Relaxed structures from a DFT study of the fcc Ir(111) / 3.5 Cl atoms per nm² / fcc Ir(111) junction

They can include metastable forms and reference structures, such as a clean host or a free molecule. Learned potentials proposed many of the starting structures, and made any amorphous part.

The stack (Cl2Ir95), relaxed in r2SCAN under constraints:
97
Lattice="8.1564 0 0 -4.0782 7.0637 0 0 0 36" pbc="T T F"
Ir 0 1.57 6.5
Ir 2.719 1.57 6.5
Ir 5.438 1.57 6.5
Ir -1.359 3.924 6.5
Ir 1.359 3.924 6.5
Ir 4.078 3.924 6.5
Ir -2.719 6.279 6.5
Ir 0 6.279 6.5
Ir 2.719 6.279 6.5
Ir 1.359 0.785 8.72
Ir 4.078 0.785 8.72
Ir 6.797 0.785 8.72
Ir 0 3.139 8.72
Ir 2.719 3.139 8.72
Ir 5.438 3.139 8.72
Ir -1.359 5.494 8.72
Ir 1.359 5.494 8.72
Ir 4.078 5.494 8.72
Ir 2.708 0.007 10.896
Ir 8.145 0 10.903
Ir 1.358 2.363 10.908
Ir 4.082 2.35 10.93
Ir 6.796 2.351 10.912
Ir -0.006 4.718 10.908
Ir 2.727 4.707 10.924
Ir 5.429 4.702 10.915
Ir 1.359 7.061 10.925
Ir 2.672 1.599 13.11
Ir -1.395 3.925 13.103
Ir 1.329 3.947 13.069
Ir -2.74 6.274 13.13
Ir -0.034 6.309 13.055
Ir 5.478 1.548 13.175
Ir -0.001 1.568 13.162
Ir 4.097 3.921 13.214
Ir 2.701 6.287 13.19
Ir 1.378 0.728 15.326
Ir 6.915 0.836 15.382
Ir 5.42 3.014 15.369
Ir 2.801 3.13 15.423
Cl 0.596 4.072 15.38
Ir 4.131 5.457 15.375
Cl -0.499 6.868 15.372
Ir -3.993 6.993 17.533
Ir 1.511 2.25 17.636
Ir -1.294 2.3 17.567
Ir 4.185 2.281 17.584
Ir -2.596 4.627 17.553
Ir 2.846 4.638 17.617
Ir 1.505 6.986 17.64
Ir 0.143 4.6 17.691
Ir -1.222 6.962 17.674
Ir 0.1 1.499 19.812
Ir 2.824 1.484 19.829
Ir 5.546 1.497 19.824
Ir 1.474 3.84 19.845
Ir 4.195 3.85 19.83
Ir -1.253 3.854 19.815
Ir -2.62 6.205 19.813
Ir 0.114 6.192 19.829
Ir 2.832 6.212 19.826
Ir 1.46 0.708 22.047
Ir 4.185 0.712 22.023
Ir 0.103 3.061 22.048
Ir 2.826 3.064 22.029
Ir 5.545 3.063 22.026
Ir 4.18 5.419 22.021
Ir 6.904 0.71 22.059
Ir -1.256 5.419 22.051
Ir 1.466 5.42 22.051
Ir -1.255 2.279 24.269
Ir 1.468 2.278 24.266
Ir 4.186 2.277 24.275
Ir -2.613 4.631 24.271
Ir 0.106 4.632 24.264
Ir 2.828 4.631 24.276
Ir -3.97 6.986 24.267
Ir -1.252 6.986 24.265
Ir 1.465 6.986 24.273
Ir 0.106 1.492 26.469
Ir 2.824 1.492 26.469
Ir 5.543 1.492 26.469
Ir -1.254 3.846 26.469
Ir 1.465 3.846 26.469
Ir 4.184 3.846 26.469
Ir -2.613 6.201 26.469
Ir 0.106 6.201 26.469
Ir 2.824 6.201 26.469
Ir 1.465 0.707 28.689
Ir 4.184 0.707 28.689
Ir 6.903 0.707 28.689
Ir 0.106 3.061 28.689
Ir 2.824 3.061 28.689
Ir 5.543 3.061 28.689
Ir -1.254 5.416 28.689
Ir 1.465 5.416 28.689
Ir 4.184 5.416 28.689

The stack (Cl2Ir86), relaxed in r2SCAN under constraints:
88
Lattice="8.1564 0 0 -4.0782 7.0637 0 0 0 36" pbc="T T F"
Ir 0 1.57 6.5
Ir 2.719 1.57 6.5
Ir 5.438 1.57 6.5
Ir -1.359 3.924 6.5
Ir 1.359 3.924 6.5
Ir 4.078 3.924 6.5
Ir -2.719 6.279 6.5
Ir 0 6.279 6.5
Ir 2.719 6.279 6.5
Ir 1.359 0.785 8.72
Ir 4.078 0.785 8.72
Ir 6.797 0.785 8.72
Ir 0 3.139 8.72
Ir 2.719 3.139 8.72
Ir 5.438 3.139 8.72
Ir -1.359 5.494 8.72
Ir 1.359 5.494 8.72
Ir 4.078 5.494 8.72
Ir 2.715 0 10.933
Ir 5.43 0 10.936
Ir 1.354 2.35 10.94
Ir -1.361 2.356 10.905
Ir 4.078 2.354 10.934
Ir -0.002 4.703 10.912
Ir 2.715 4.707 10.911
Ir 5.436 4.705 10.913
Ir 4.073 7.063 10.911
Ir -0.005 1.576 13.144
Ir 2.72 1.577 13.137
Ir 5.435 1.569 13.144
Ir -2.711 6.28 13.125
Ir 0.005 6.271 13.141
Ir 2.726 6.278 13.141
Ir -1.372 3.918 13.158
Ir 1.353 3.915 13.156
Ir 4.071 3.925 13.154
Ir 6.816 0.815 15.33
Ir -1.315 5.516 15.333
Ir 1.392 5.503 15.297
Ir 4.121 5.504 15.28
Ir 1.363 0.801 15.353
Ir 4.07 0.781 15.378
Ir -0.019 3.12 15.433
Ir 2.729 3.143 15.415
Ir 5.397 3.108 15.4
Ir 2.639 0.002 17.55
Ir 4.056 2.214 17.602
Ir 1.298 2.324 17.595
Ir 6.689 2.423 17.59
Ir -0.062 4.637 17.643
Cl 4.8 5.622 17.584
Cl 1.836 6.089 17.598
Ir -0.136 1.498 19.776
Ir 2.609 1.523 19.756
Ir 5.355 1.535 19.793
Ir 1.232 3.845 19.837
Ir -1.48 3.863 19.808
Ir 3.939 3.834 19.864
Ir -2.872 6.206 19.899
Ir -0.167 6.19 19.86
Ir 2.555 6.205 19.913
Ir 1.243 0.73 22.045
Ir 3.964 0.727 22.038
Ir 6.68 0.723 22.044
Ir -0.127 3.07 22.065
Ir 2.599 3.069 22.053
Ir 5.318 3.077 22.057
Ir -1.489 5.436 22.06
Ir 1.226 5.429 22.072
Ir 3.948 5.432 22.059
Ir 1.237 2.292 24.248
Ir 3.955 2.292 24.248
Ir 6.674 2.292 24.248
Ir -0.123 4.646 24.248
Ir 2.596 4.646 24.248
Ir 5.315 4.646 24.248
Ir -1.482 7.001 24.248
Ir 1.237 7.001 24.248
Ir 3.955 7.001 24.248
Ir -0.123 1.507 26.468
Ir 2.596 1.507 26.468
Ir 5.315 1.507 26.468
Ir -1.482 3.861 26.468
Ir 1.237 3.861 26.468
Ir 3.955 3.861 26.468
Ir -2.842 6.216 26.468
Ir -0.123 6.216 26.468
Ir 2.596 6.216 26.468

The stack (Cl2Ir96), relaxed in r2SCAN under constraints:
98
Lattice="8.1564 0 0 -4.0782 7.0637 0 0 0 36" pbc="T T F"
Ir 0 1.57 6.5
Ir 2.719 1.57 6.5
Ir 5.438 1.57 6.5
Ir -1.359 3.924 6.5
Ir 1.359 3.924 6.5
Ir 4.078 3.924 6.5
Ir -2.719 6.279 6.5
Ir 0 6.279 6.5
Ir 2.719 6.279 6.5
Ir 1.359 0.785 8.72
Ir 4.078 0.785 8.72
Ir 6.797 0.785 8.72
Ir 0 3.139 8.72
Ir 2.719 3.139 8.72
Ir 5.438 3.139 8.72
Ir -1.359 5.494 8.72
Ir 1.359 5.494 8.72
Ir 4.078 5.494 8.72
Ir 2.709 0.004 10.918
Ir 6.794 2.335 10.922
Ir 1.364 2.354 10.898
Ir 4.076 2.355 10.913
Ir 0.003 4.698 10.909
Ir 2.72 4.71 10.907
Ir 5.433 4.702 10.91
Ir 1.357 7.06 10.918
Ir 4.069 7.059 10.895
Ir 0.024 1.559 13.123
Ir 2.73 1.563 13.147
Ir -1.354 3.913 13.082
Ir 1.374 3.945 13.129
Ir -2.75 6.298 13.104
Ir -0.027 6.268 13.086
Ir 5.424 1.588 13.168
Ir 4.071 3.918 13.168
Ir 2.7 6.298 13.194
Ir 1.467 2.325 15.331
Ir 0.021 0.068 15.378
Ir 5.54 0.127 15.442
Ir 4.1 2.385 15.394
Cl -0.78 3.274 15.403
Ir 2.681 4.764 15.386
Ir 5.356 4.756 15.393
Cl -0.787 6.231 15.368
Ir 1.337 0.875 17.59
Ir 4.114 0.9 17.643
Ir 6.8 0.88 17.609
Ir 2.7 3.218 17.564
Ir 1.379 5.577 17.63
Ir 4.071 5.602 17.586
Ir 5.399 3.221 17.656
Ir -0.032 3.25 17.67
Ir -1.351 5.624 17.678
Ir 0.008 1.663 19.837
Ir 2.715 1.654 19.831
Ir 5.442 1.661 19.849
Ir -1.37 4.023 19.845
Ir 1.355 4.005 19.838
Ir 4.064 4.013 19.841
Ir -2.721 6.369 19.838
Ir 0.007 6.369 19.848
Ir 2.722 6.371 19.847
Ir 0.001 0.091 22.043
Ir -1.357 2.441 22.036
Ir 2.724 4.803 22.039
Ir 2.717 0.092 22.06
Ir 5.435 0.089 22.076
Ir 1.365 2.447 22.074
Ir 4.077 2.445 22.065
Ir -2.718 4.799 22.065
Ir 0.003 4.799 22.068
Ir 1.358 0.876 24.288
Ir 4.078 0.878 24.287
Ir 6.799 0.879 24.29
Ir -0.002 3.231 24.288
Ir 2.718 3.232 24.286
Ir 5.439 3.233 24.286
Ir -1.359 5.586 24.284
Ir 1.36 5.584 24.291
Ir 4.076 5.588 24.29
Ir 0.001 1.663 26.487
Ir 2.72 1.663 26.487
Ir 5.439 1.663 26.487
Ir -1.358 4.018 26.487
Ir 1.36 4.018 26.487
Ir 4.079 4.018 26.487
Ir -2.718 6.372 26.487
Ir 0.001 6.372 26.487
Ir 2.72 6.372 26.487
Ir 0.001 0.094 28.707
Ir 2.72 0.094 28.707
Ir 5.439 0.094 28.707
Ir -1.358 2.448 28.707
Ir 1.36 2.448 28.707
Ir 4.079 2.448 28.707
Ir -2.718 4.803 28.707
Ir 0.001 4.803 28.707
Ir 2.72 4.803 28.707

One of the parted halves (Cl2Ir50), relaxed in r2SCAN with the first 18 atoms held:
52
Lattice="8.1564 0 0 -4.0782 7.0637 0 0 0 36" pbc="T T F"
Ir 0 1.57 6.5
Ir 2.719 1.57 6.5
Ir 5.438 1.57 6.5
Ir -1.359 3.924 6.5
Ir 1.359 3.924 6.5
Ir 4.078 3.924 6.5
Ir -2.719 6.279 6.5
Ir 0 6.279 6.5
Ir 2.719 6.279 6.5
Ir 1.359 0.785 8.72
Ir 4.078 0.785 8.72
Ir 6.797 0.785 8.72
Ir 0 3.139 8.72
Ir 2.719 3.139 8.72
Ir 5.438 3.139 8.72
Ir -1.359 5.494 8.72
Ir 1.359 5.494 8.72
Ir 4.078 5.494 8.72
Ir 1.355 2.359 10.903
Ir 4.072 2.36 10.947
Ir 6.796 2.354 10.946
Ir 0.001 4.703 10.903
Ir 2.714 4.706 10.902
Ir 5.435 4.71 10.904
Ir -1.368 7.059 10.942
Ir 1.361 7.055 10.947
Ir 4.078 7.061 10.904
Ir -0.002 1.563 13.125
Ir -1.367 3.926 13.125
Ir 1.354 3.921 13.138
Ir 2.716 1.569 13.151
Ir 5.441 1.572 13.155
Ir 4.084 3.917 13.157
Ir -2.712 6.283 13.159
Ir -0.002 6.276 13.151
Ir 2.716 6.286 13.156
Ir 2.731 3.166 15.349
Ir 1.39 5.49 15.348
Ir 4.098 5.505 15.303
Ir 6.822 0.733 15.413
Ir 1.354 0.762 15.371
Ir 4.036 0.759 15.36
Ir -0.031 3.122 15.385
Ir 5.405 3.186 15.416
Ir -1.383 5.501 15.372
Ir 5.355 0.004 17.436
Ir 4.037 2.279 17.436
Ir 6.732 2.312 17.44
Ir 1.375 2.476 17.458
Ir 0.113 4.667 17.455
Cl 2.675 2.071 19.374
Cl 0.411 5.994 19.373

One of the parted halves (ClIr36), relaxed in r2SCAN with the first 18 atoms held:
37
Lattice="8.1564 0 0 -4.0782 7.0637 0 0 0 36" pbc="T T F"
Ir -0.001 0.003 24.212
Ir 2.717 0.003 24.212
Ir 5.436 0.003 24.212
Ir -1.361 2.357 24.212
Ir 1.358 2.357 24.212
Ir 4.077 2.357 24.212
Ir -2.72 4.712 24.212
Ir -0.001 4.712 24.212
Ir 2.717 4.712 24.212
Ir 1.358 0.788 26.431
Ir 4.077 0.788 26.431
Ir 6.796 0.788 26.431
Ir -0.001 3.142 26.431
Ir 2.717 3.142 26.431
Ir 5.436 3.142 26.431
Ir -1.361 5.497 26.431
Ir 1.358 5.497 26.431
Ir 4.077 5.497 26.431
Cl 5.44 0.005 17.933
Ir 4.026 0.817 19.821
Ir 6.84 0.812 19.82
Ir 1.357 5.437 19.821
Ir 1.359 0.78 19.854
Ir -0.008 3.146 19.855
Ir 2.719 3.143 19.856
Ir 5.434 3.168 19.858
Ir -1.387 5.482 19.855
Ir 4.098 5.481 19.857
Ir -0.026 1.559 21.999
Ir 2.737 1.559 22.002
Ir 5.434 1.567 22.034
Ir -1.363 3.926 22.035
Ir 4.077 3.927 22.036
Ir 1.357 3.951 22.002
Ir -2.723 6.28 22.034
Ir 0.001 6.283 22.035
Ir 2.712 6.282 22.034

One of the parted halves (Cl2Ir50), relaxed in r2SCAN with the first 18 atoms held:
52
Lattice="8.1564 0 0 -4.0782 7.0637 0 0 0 36" pbc="T T F"
Ir 0 1.57 6.5
Ir 2.719 1.57 6.5
Ir 5.438 1.57 6.5
Ir -1.359 3.924 6.5
Ir 1.359 3.924 6.5
Ir 4.078 3.924 6.5
Ir -2.719 6.279 6.5
Ir 0 6.279 6.5
Ir 2.719 6.279 6.5
Ir 1.359 0.785 8.72
Ir 4.078 0.785 8.72
Ir 6.797 0.785 8.72
Ir 0 3.139 8.72
Ir 2.719 3.139 8.72
Ir 5.438 3.139 8.72
Ir -1.359 5.494 8.72
Ir 1.359 5.494 8.72
Ir 4.078 5.494 8.72
Ir 1.355 2.358 10.903
Ir 4.072 2.36 10.947
Ir 6.796 2.354 10.946
Ir 0.001 4.703 10.903
Ir 2.713 4.706 10.902
Ir 5.435 4.71 10.904
Ir -1.368 7.058 10.941
Ir 1.361 7.055 10.947
Ir 4.078 7.061 10.904
Ir -0.002 1.562 13.124
Ir -1.367 3.926 13.125
Ir 1.354 3.921 13.138
Ir 2.716 1.569 13.151
Ir 5.441 1.571 13.154
Ir 4.083 3.917 13.157
Ir -2.712 6.282 13.159
Ir -0.002 6.276 13.151
Ir 2.716 6.286 13.156
Ir 2.731 3.166 15.349
Ir 1.39 5.49 15.348
Ir 4.098 5.505 15.303
Ir 6.821 0.733 15.413
Ir 1.354 0.761 15.371
Ir 4.035 0.759 15.36
Ir -0.031 3.121 15.385
Ir 5.405 3.185 15.416
Ir -1.384 5.5 15.372
Ir 5.353 0.002 17.435
Ir 4.036 2.278 17.436
Ir 6.732 2.31 17.44
Ir 1.374 2.476 17.459
Ir 0.112 4.666 17.454
Cl 2.672 2.061 19.373
Cl 0.389 5.999 19.37

One of the parted halves (Ir36), relaxed in r2SCAN with the first 18 atoms held:
36
Lattice="8.1564 0 0 -4.0782 7.0637 0 0 0 36" pbc="T T F"
Ir -0.001 0.003 24.212
Ir 2.717 0.003 24.212
Ir 5.436 0.003 24.212
Ir -1.361 2.357 24.212
Ir 1.358 2.357 24.212
Ir 4.077 2.357 24.212
Ir -2.72 4.712 24.212
Ir -0.001 4.712 24.212
Ir 2.717 4.712 24.212
Ir 1.358 0.788 26.431
Ir 4.077 0.788 26.431
Ir 6.796 0.788 26.431
Ir -0.001 3.142 26.431
Ir 2.717 3.142 26.431
Ir 5.436 3.142 26.431
Ir -1.361 5.497 26.431
Ir 1.358 5.497 26.431
Ir 4.077 5.497 26.431
Ir 1.35 0.785 19.85
Ir 4.068 0.785 19.85
Ir 6.788 0.784 19.85
Ir -0.01 3.139 19.85
Ir 2.71 3.139 19.85
Ir 5.428 3.14 19.85
Ir -1.369 5.494 19.85
Ir 1.35 5.495 19.849
Ir 4.068 5.494 19.85
Ir -0.007 1.571 22.027
Ir 2.712 1.571 22.027
Ir 5.431 1.57 22.027
Ir -1.366 3.925 22.027
Ir 1.353 3.925 22.027
Ir 4.071 3.925 22.027
Ir -2.725 6.28 22.027
Ir -0.007 6.28 22.027
Ir 2.712 6.28 22.027

One of the parted halves (Ir45), relaxed in r2SCAN with the first 18 atoms held:
45
Lattice="8.1564 0 0 -4.0782 7.0637 0 0 0 36" pbc="T T F"
Ir 0 1.57 6.5
Ir 2.719 1.57 6.5
Ir 5.438 1.57 6.5
Ir -1.359 3.924 6.5
Ir 1.359 3.924 6.5
Ir 4.078 3.924 6.5
Ir -2.719 6.279 6.5
Ir 0 6.279 6.5
Ir 2.719 6.279 6.5
Ir 1.359 0.785 8.72
Ir 4.078 0.785 8.72
Ir 6.797 0.785 8.72
Ir 0 3.139 8.72
Ir 2.719 3.139 8.72
Ir 5.438 3.139 8.72
Ir -1.359 5.494 8.72
Ir 1.359 5.494 8.72
Ir 4.078 5.494 8.72
Ir 1.355 2.351 10.928
Ir 4.074 2.351 10.928
Ir 6.793 2.351 10.928
Ir -0.004 4.706 10.929
Ir 2.715 4.706 10.928
Ir 5.434 4.706 10.928
Ir -1.363 7.06 10.928
Ir 1.355 7.06 10.928
Ir 4.074 7.06 10.928
Ir -0.008 1.563 13.145
Ir 2.711 1.563 13.146
Ir 5.43 1.564 13.146
Ir -1.367 3.918 13.147
Ir 1.352 3.918 13.146
Ir 4.071 3.918 13.146
Ir -2.726 6.273 13.146
Ir -0.008 6.272 13.146
Ir 2.712 6.272 13.147
Ir 1.348 0.775 15.317
Ir 4.066 0.776 15.317
Ir 6.785 0.775 15.317
Ir -0.012 3.131 15.317
Ir 2.707 3.129 15.317
Ir 5.426 3.13 15.317
Ir -1.371 5.484 15.317
Ir 1.348 5.485 15.318
Ir 4.066 5.485 15.317

One of the parted halves (Cl2Ir41), relaxed in r2SCAN with the first 18 atoms held:
43
Lattice="8.1564 0 0 -4.0782 7.0637 0 0 0 36" pbc="T T F"
Ir -0.001 0.003 24.212
Ir 2.717 0.003 24.212
Ir 5.436 0.003 24.212
Ir -1.361 2.357 24.212
Ir 1.358 2.357 24.212
Ir 4.077 2.357 24.212
Ir -2.72 4.712 24.212
Ir -0.001 4.712 24.212
Ir 2.717 4.712 24.212
Ir 1.358 0.788 26.431
Ir 4.077 0.788 26.431
Ir 6.796 0.788 26.431
Ir -0.001 3.142 26.431
Ir 2.717 3.142 26.431
Ir 5.436 3.142 26.431
Ir -1.361 5.497 26.431
Ir 1.358 5.497 26.431
Ir 4.077 5.497 26.431
Cl 2.682 2.087 15.78
Cl 0.416 5.999 15.783
Ir 5.351 0.009 17.716
Ir 4.04 2.283 17.716
Ir 6.73 2.318 17.713
Ir 1.373 2.483 17.695
Ir 0.113 4.664 17.696
Ir 6.828 0.732 19.736
Ir 5.404 3.198 19.736
Ir 1.357 0.764 19.783
Ir 4.034 0.763 19.796
Ir -0.034 3.123 19.769
Ir 2.737 3.168 19.806
Ir -1.382 5.508 19.783
Ir 1.391 5.501 19.806
Ir 4.101 5.511 19.861
Ir -0.005 1.568 22.034
Ir 2.721 1.572 22.016
Ir 5.439 1.574 22.013
Ir -1.366 3.926 22.034
Ir 1.351 3.923 22.013
Ir 4.081 3.919 22.008
Ir -2.708 6.289 22.004
Ir 0 6.284 22.016
Ir 2.712 6.289 22.008

One of the parted halves (ClIr50), relaxed in r2SCAN with the first 18 atoms held:
51
Lattice="8.1564 0 0 -4.0782 7.0637 0 0 0 36" pbc="T T F"
Ir 0 1.57 6.5
Ir 2.719 1.57 6.5
Ir 5.438 1.57 6.5
Ir -1.359 3.924 6.5
Ir 1.359 3.924 6.5
Ir 4.078 3.924 6.5
Ir -2.719 6.279 6.5
Ir 0 6.279 6.5
Ir 2.719 6.279 6.5
Ir 1.359 0.785 8.72
Ir 4.078 0.785 8.72
Ir 6.797 0.785 8.72
Ir 0 3.139 8.72
Ir 2.719 3.139 8.72
Ir 5.438 3.139 8.72
Ir -1.359 5.494 8.72
Ir 1.359 5.494 8.72
Ir 4.078 5.494 8.72
Ir 0.002 0.006 10.9
Ir 1.348 2.357 10.902
Ir 4.07 2.361 10.943
Ir 6.795 2.356 10.945
Ir 0.001 4.701 10.905
Ir 2.715 4.704 10.902
Ir 5.432 4.713 10.911
Ir -1.367 7.061 10.941
Ir 1.361 7.056 10.946
Ir -0.01 1.573 13.144
Ir 2.723 1.569 13.148
Ir -1.371 3.934 13.134
Ir 1.357 3.919 13.133
Ir -0.001 6.275 13.147
Ir 2.719 6.284 13.148
Ir 5.436 1.57 13.154
Ir 4.085 3.909 13.167
Ir -2.713 6.28 13.154
Ir 1.414 5.483 15.317
Ir 4.102 5.502 15.301
Ir 6.855 0.734 15.385
Ir 1.371 0.766 15.352
Ir 4.025 0.755 15.353
Ir -0.022 3.106 15.382
Ir 2.718 3.147 15.363
Ir 5.406 3.177 15.44
Ir -1.401 5.497 15.393
Ir 6.762 2.234 17.442
Ir 0.164 4.782 17.4
Ir 1.208 7.038 17.404
Ir 4.057 2.239 17.464
Ir 1.312 2.548 17.531
Cl 2.672 2.032 19.372

One of the parted halves (ClIr36), relaxed in r2SCAN with the first 18 atoms held:
37
Lattice="8.1564 0 0 -4.0782 7.0637 0 0 0 36" pbc="T T F"
Ir -0.001 0.003 24.212
Ir 2.717 0.003 24.212
Ir 5.436 0.003 24.212
Ir -1.361 2.357 24.212
Ir 1.358 2.357 24.212
Ir 4.077 2.357 24.212
Ir -2.72 4.712 24.212
Ir -0.001 4.712 24.212
Ir 2.717 4.712 24.212
Ir 1.358 0.788 26.431
Ir 4.077 0.788 26.431
Ir 6.796 0.788 26.431
Ir -0.001 3.142 26.431
Ir 2.717 3.142 26.431
Ir 5.436 3.142 26.431
Ir -1.361 5.497 26.431
Ir 1.358 5.497 26.431
Ir 4.077 5.497 26.431
Cl 2.72 0.002 17.934
Ir 1.308 0.817 19.82
Ir 4.122 0.813 19.82
Ir -1.36 5.438 19.82
Ir 6.797 0.78 19.854
Ir 0 3.143 19.856
Ir 5.43 3.146 19.854
Ir 2.716 3.168 19.857
Ir 1.38 5.482 19.857
Ir 4.051 5.482 19.856
Ir 0.019 1.56 22.002
Ir 2.716 1.567 22.034
Ir 5.412 1.559 21.998
Ir 1.359 3.927 22.036
Ir 4.075 3.925 22.035
Ir -1.362 3.951 22.002
Ir -2.718 6.283 22.035
Ir -0.007 6.282 22.034
Ir 2.715 6.28 22.035
